Relaxed structures from a DFT study of these cases:
- Ga in place of one Sc atom 0.2 Å below the Al/Sc-terminated Al3Sc(111) surface
- Ga in place of one Sc atom 2.6 Å below the Al/Sc-terminated Al3Sc(111) surface
- Ga in place of one Sc atom 4.9 Å below the Al/Sc-terminated Al3Sc(111) surface

They can include metastable forms, forms that only their symmetry keeps from distorting, and reference structures, such as a clean host or a free molecule. Many lattices were held, and may come from another functional. Learned potentials proposed many of the starting structures, and made any amorphous part.

A slab (54 Al, 1 Ga and 17 Sc atoms), relaxed in rev-vdW-DF2 with the first 24 atoms held:
72
Lattice="10.0212 0 0 -5.0106 8.6786 0 0 0 25.3" pbc="T T F"
Sc 3.34 0 5.5
Al 8.351 0 5.5
Al 0.835 1.446 5.5
Al 5.846 1.446 5.5
Sc -1.67 2.893 5.5
Al 3.34 2.893 5.5
Al 0.835 4.339 5.5
Al 5.846 4.339 5.5
Al -1.67 5.786 5.5
Sc 3.34 5.786 5.5
Al -4.176 7.232 5.5
Al 0.835 7.232 5.5
Al 1.67 0 7.862
Sc 6.681 0 7.862
Al -0.835 1.446 7.862
Al 4.176 1.446 7.862
Sc 1.67 2.893 7.862
Al 6.681 2.893 7.862
Al -0.835 4.339 7.862
Al 4.175 4.339 7.862
Sc -3.34 5.786 7.862
Al 1.67 5.786 7.862
Al -0.835 7.232 7.862
Al 4.175 7.232 7.862
Sc 0.003 0.001 10.237
Al 5.018 0.003 10.24
Al 7.518 1.449 10.237
Al 2.504 1.454 10.24
Al 0.005 2.894 10.236
Al -2.506 4.34 10.24
Al 2.507 4.342 10.236
Sc 0 5.789 10.237
Al 5.012 5.785 10.24
Al -2.504 7.234 10.238
Al 2.504 7.237 10.237
Sc 5.011 2.894 10.258
Sc 3.342 0.003 12.615
Al 8.35 0 12.595
Al 0.831 1.441 12.609
Al 5.849 1.444 12.62
Al 3.335 2.895 12.619
Sc 8.345 2.897 12.622
Al 0.835 4.339 12.595
Al 5.841 4.332 12.638
Al -1.662 5.782 12.604
Sc 3.346 5.783 12.622
Al 0.831 7.227 12.61
Al 5.838 7.237 12.605
Sc 1.629 2.895 14.934
Sc -3.312 5.834 14.932
Sc 1.692 8.645 14.935
Al 1.7 0.017 15.002
Al 9.166 1.46 15.005
Al -0.854 4.334 15.009
Al 1.692 5.775 15.005
Al 4.18 7.213 15.01
Al -0.836 7.267 15.002
Al 4.192 1.475 15.099
Al 6.658 2.895 15.123
Al 4.188 4.321 15.123
Sc 0.001 0.008 17.303
Sc 0.006 5.792 17.302
Al 5.005 0.021 17.39
Al 2.525 1.454 17.389
Al 7.513 1.465 17.431
Al -2.49 4.343 17.425
Al 2.52 4.346 17.431
Al 5.005 5.8 17.424
Al -0.026 2.901 17.499
Al 2.525 7.214 17.5
Al -2.485 7.269 17.545
Ga 5.04 2.944 17.918

A slab (54 Al, 1 Ga and 17 Sc atoms), relaxed in rev-vdW-DF2 with the first 24 atoms held:
72
Lattice="10.0212 0 0 -5.0106 8.6786 0 0 0 25.3" pbc="T T F"
Sc 3.34 0 5.5
Al 8.351 0 5.5
Al 0.835 1.446 5.5
Al 5.846 1.446 5.5
Sc -1.67 2.893 5.5
Al 3.34 2.893 5.5
Al 0.835 4.339 5.5
Al 5.846 4.339 5.5
Al -1.67 5.786 5.5
Sc 3.34 5.786 5.5
Al -4.176 7.232 5.5
Al 0.835 7.232 5.5
Al 1.67 0 7.862
Sc 6.681 0 7.862
Al -0.835 1.446 7.862
Al 4.176 1.446 7.862
Sc 1.67 2.893 7.862
Al 6.681 2.893 7.862
Al -0.835 4.339 7.862
Al 4.175 4.339 7.862
Sc -3.34 5.786 7.862
Al 1.67 5.786 7.862
Al -0.835 7.232 7.862
Al 4.175 7.232 7.862
Sc -0.001 0.008 10.231
Al 7.511 1.449 10.236
Al 2.499 1.45 10.239
Al 0.005 2.899 10.238
Sc 5.006 2.884 10.234
Al -2.508 4.344 10.25
Al 2.51 4.336 10.236
Sc 0.008 5.789 10.232
Al 5.016 5.786 10.249
Al -2.507 7.23 10.248
Al 2.509 7.24 10.238
Al 0.007 8.675 10.239
Sc 3.357 0.028 12.604
Al 0.838 1.435 12.618
Al 5.851 1.456 12.614
Sc -1.656 2.866 12.61
Al 3.347 2.902 12.614
Al 0.822 4.336 12.608
Sc 3.311 5.785 12.61
Al 0.824 7.228 12.618
Al 3.345 8.666 12.608
Al 5.857 4.359 12.663
Al -1.702 5.784 12.659
Al 5.86 7.204 12.659
Sc 1.668 2.889 14.948
Sc 1.669 8.675 14.948
Al 4.148 1.398 15.028
Al 9.164 1.483 15.02
Al 6.689 2.909 15.007
Al -0.883 4.341 15.018
Al 4.185 4.354 15.008
Al 1.714 5.784 15.019
Al -0.868 7.232 15.009
Al 4.202 7.191 15.017
Al -3.323 8.65 15.009
Ga 6.675 5.772 15.183
Sc -0.015 0.032 17.31
Sc 4.986 2.849 17.305
Sc 0.037 5.788 17.31
Al 2.501 1.436 17.488
Al 7.501 1.456 17.508
Al -0.01 2.904 17.489
Al 2.523 4.33 17.507
Al 7.52 4.32 17.521
Al 4.994 5.779 17.52
Al 2.522 7.228 17.49
Al -0.004 8.668 17.489
Al -2.491 7.255 17.567

A slab (54 Al, 1 Ga and 17 Sc atoms), relaxed in rev-vdW-DF2 with the first 24 atoms held:
72
Lattice="10.0212 0 0 -5.0106 8.6786 0 0 0 25.3" pbc="T T F"
Sc 3.34 0 5.5
Al 8.351 0 5.5
Al 0.835 1.446 5.5
Al 5.846 1.446 5.5
Sc -1.67 2.893 5.5
Al 3.34 2.893 5.5
Al 0.835 4.339 5.5
Al 5.846 4.339 5.5
Al -1.67 5.786 5.5
Sc 3.34 5.786 5.5
Al -4.176 7.232 5.5
Al 0.835 7.232 5.5
Al 1.67 0 7.862
Sc 6.681 0 7.862
Al -0.835 1.446 7.862
Al 4.176 1.446 7.862
Sc 1.67 2.893 7.862
Al 6.681 2.893 7.862
Al -0.835 4.339 7.862
Al 4.175 4.339 7.862
Sc -3.34 5.786 7.862
Al 1.67 5.786 7.862
Al -0.835 7.232 7.862
Al 4.175 7.232 7.862
Sc 9.991 0 10.23
Al 7.505 1.451 10.249
Al 0.002 2.881 10.249
Sc 5.026 2.92 10.231
Al 2.514 4.332 10.249
Sc 0.015 5.76 10.231
Al 2.494 7.228 10.249
Al 2.516 1.423 10.271
Al -2.499 4.349 10.251
Al 5.016 5.796 10.251
Al -2.494 7.252 10.272
Al -0.026 8.676 10.271
Al 0.865 1.423 12.62
Al 5.819 1.427 12.614
Al 3.337 2.86 12.614
Sc 8.349 2.889 12.634
Al 0.829 4.337 12.619
Al 5.84 4.33 12.623
Al -1.67 5.807 12.623
Sc 3.337 5.783 12.634
Al -4.158 7.244 12.623
Al 0.799 7.247 12.62
Al 3.342 8.672 12.619
Ga -1.676 8.669 12.718
Al 4.158 1.417 15.044
Al -0.846 1.472 15.039
Sc 1.656 2.914 14.979
Al 6.702 2.88 15.026
Al -0.863 4.312 15.04
Al 4.153 4.352 15.026
Sc 6.658 5.747 14.97
Al 1.697 5.789 15.039
Al -0.854 7.248 15.032
Al 4.166 7.195 15.039
Al -3.317 8.67 15.032
Sc 1.695 8.677 14.979
Sc 5.015 2.9 17.328
Sc 0.003 5.771 17.334
Sc 4.996 8.674 17.334
Al 2.509 1.433 17.51
Al -0.025 2.882 17.526
Al -2.487 4.318 17.511
Al 4.983 5.791 17.51
Al -2.502 7.238 17.538
Al 2.509 7.204 17.527
Al -0.013 8.674 17.509
Al 7.523 1.47 17.55
Al 2.522 4.357 17.55
